Relaxed structures from a DFT study of interstitial H in amorphous In-Ga oxide (In:Ga = 1:5)

They can include metastable forms and reference structures, such as a clean host or a free molecule. Learned potentials proposed many of the starting structures, and made any amorphous part.

A periodic cell (Ga60HIn12O108, charge -1), relaxed in HSE06:
181
Lattice="12.9408 0 0 0 12.9408 0 0 0 12.9408" pbc="T T T"
O 3.258 9.979 0.004
O 9.583 12.343 0.049
Ga 6.105 5.311 0.054
In 12.236 8.182 0.173
O 6.114 8.629 0.224
Ga 10.013 1.249 0.352
O 5.791 2.029 0.422
O 2.856 2.216 0.427
Ga 5.148 10.286 0.44
O 8.265 1.777 0.463
Ga 7.934 8.367 0.451
O 8.569 10.039 0.672
In 2.767 0.195 0.798
O 7.504 4.333 0.787
O 6.493 11.617 0.841
O 1.13 8.467 0.984
Ga 5.655 0.283 1.134
O 12.931 6.108 1.113
O 11.615 0.628 1.219
O 10.533 2.896 1.208
O 0.221 3.343 1.176
O 10.616 8.273 1.401
O 11.807 10.895 1.372
Ga 9.293 4.212 1.503
Ga 1.959 6.758 1.537
Ga 2.009 3.389 1.578
O 5.376 6.09 1.565
O 1.407 11.873 1.559
O 2.84 5.032 1.693
Ga 6.951 2.668 1.841
O 8.104 7.129 1.792
In 2.249 9.966 1.867
Ga 12.001 2.243 2.186
O 10.385 5.522 2.245
In 9.998 10.185 2.153
O 4.463 10.401 2.234
O 4.227 0.12 2.327
Ga 12.665 12.4 2.271
O 6.878 0.876 2.572
O 3.113 8.029 2.701
Ga 4.458 4.919 2.799
Ga 6.579 6.866 2.756
Ga 9.794 7.28 2.808
O 0.439 1.155 2.926
O 5.148 3.16 2.865
O 8.353 3.307 2.923
Ga 12.235 5.87 2.88
O 2.068 3.164 3.421
O 1.202 6.477 3.405
O 9.639 11.882 3.386
Ga 4.444 9.014 3.565
Ga 7.952 12.721 3.561
O 6.165 8.415 3.688
O 9.242 8.937 3.666
Ga 4.899 11.876 3.662
O 1.308 9.671 3.773
O 11.024 2.353 3.942
O 11.457 7.285 3.86
O 6.743 11.389 3.93
O 5.999 5.64 3.974
O 12.366 11.767 4.035
O 12.687 4.536 4.13
Ga 9.212 2.509 4.319
O 8.839 6.286 4.341
Ga 1.529 1.597 4.36
Ga 4.74 2.148 4.374
Ga 1.679 4.812 4.359
O 3.497 5.259 4.395
H 9.087 5.343 4.373
Ga 1.881 7.974 4.357
In 7.605 9.661 4.727
O 4.134 10.502 4.668
Ga 0.993 11.165 4.839
O 4.775 0.359 4.9
O 1.954 12.78 4.93
O 8.512 0.912 4.984
Ga 10.747 11.488 4.962
Ga 12.073 3.172 5.224
O 3.557 8.136 5.293
O 6.168 2.689 5.426
Ga 11.858 8.194 5.377
O 3.17 2.173 5.517
O 8.902 3.867 5.516
In 6.858 4.633 5.742
In 4.682 6.387 5.668
O 0.624 2.303 5.831
O 11.615 9.979 5.81
O 9.04 10.867 5.849
O 0.593 7.557 5.88
Ga 8.951 6.929 6.037
Ga 3.296 0.308 6.161
O 1.526 4.839 6.29
O 7.617 8.126 6.27
O 1.737 10.431 6.315
Ga 3.723 9.925 6.392
O 10.685 12.792 6.376
Ga 8.739 12.591 6.495
O 10.492 7.759 6.67
O 6.89 12.79 6.684
Ga 6.749 1.682 6.794
O 11.256 3.371 6.843
O 5.749 9.904 6.949
Ga 2.044 3.062 7.046
O 3.923 11.794 7.122
Ga 0.725 6.217 7.214
Ga 9.483 3.79 7.35
O 9.13 5.677 7.386
Ga 5.674 11.692 7.537
In 10.433 9.719 7.618
O 4.369 6.546 7.707
O 8.035 2.692 7.779
Ga 7.007 8.898 7.842
O 2.592 1.156 7.864
O 3.682 3.543 7.96
O 3.127 9.12 7.997
Ga 1.489 9.954 8.028
Ga 10.851 12.839 8.228
O 5.747 1.82 8.318
O 12.083 6.12 8.345
O 8.423 9.96 8.357
O 8.978 12.807 8.415
Ga 12.04 3.051 8.549
Ga 10.301 6.589 8.505
O 0.901 3.388 8.597
O 12.882 9.189 8.612
Ga 4.515 4.973 8.68
O 1.602 6.816 8.719
O 11.126 11.186 8.926
O 11.83 1.206 8.973
Ga 4.069 1.922 9.045
Ga 3.318 7.492 8.963
O 10.406 3.727 9.13
O 6.345 4.716 9.11
O 1.379 11.393 9.225
O 6.268 11.664 9.237
O 6.643 7.841 9.319
Ga 2.167 0.065 9.403
Ga 6.904 2.918 9.369
O 10.438 8.297 9.389
Ga 8.079 11.513 9.407
O 3.966 0.123 9.821
In 12.897 7.462 9.828
O 9.079 6.004 9.927
Ga 7.223 6.139 9.906
O 3.803 5.879 10.089
In 12.676 10.595 10.276
Ga 1.431 3.086 10.435
O 3.282 2.792 10.522
O 3.638 8.447 10.545
O 1.194 1.136 10.562
O 8.175 2.901 10.725
O 5.753 2.275 10.821
Ga 12.257 1.141 10.859
O 12.474 3.113 10.911
Ga 9.978 3.221 10.856
Ga 9.704 9.2 10.867
O 8.57 10.634 10.947
Ga 5.303 12.256 10.882
In 5.612 8.453 11.112
O 0.758 8.84 11.253
O 7.115 12.862 11.409
O 10.525 1.574 11.51
Ga 9.956 6.284 11.524
O 11.787 6.723 11.511
O 5.525 10.513 11.505
O 12.31 12.294 11.479
O 1.525 4.585 11.611
O 6.547 6.433 11.594
Ga 3.168 5.414 11.741
O 11.221 9.827 11.767
Ga 7.21 1.738 11.906
O 9.014 7.824 11.936
Ga 2.46 8.618 12.013
Ga 4.352 2.563 12.114
O 10.263 4.602 12.166
O 4.583 4.411 12.427
O 4.408 12.933 12.507
In 12.515 4.591 12.552
Ga 7.945 11.537 12.572
O 2.759 6.915 12.716
Ga 11.195 11.541 12.707
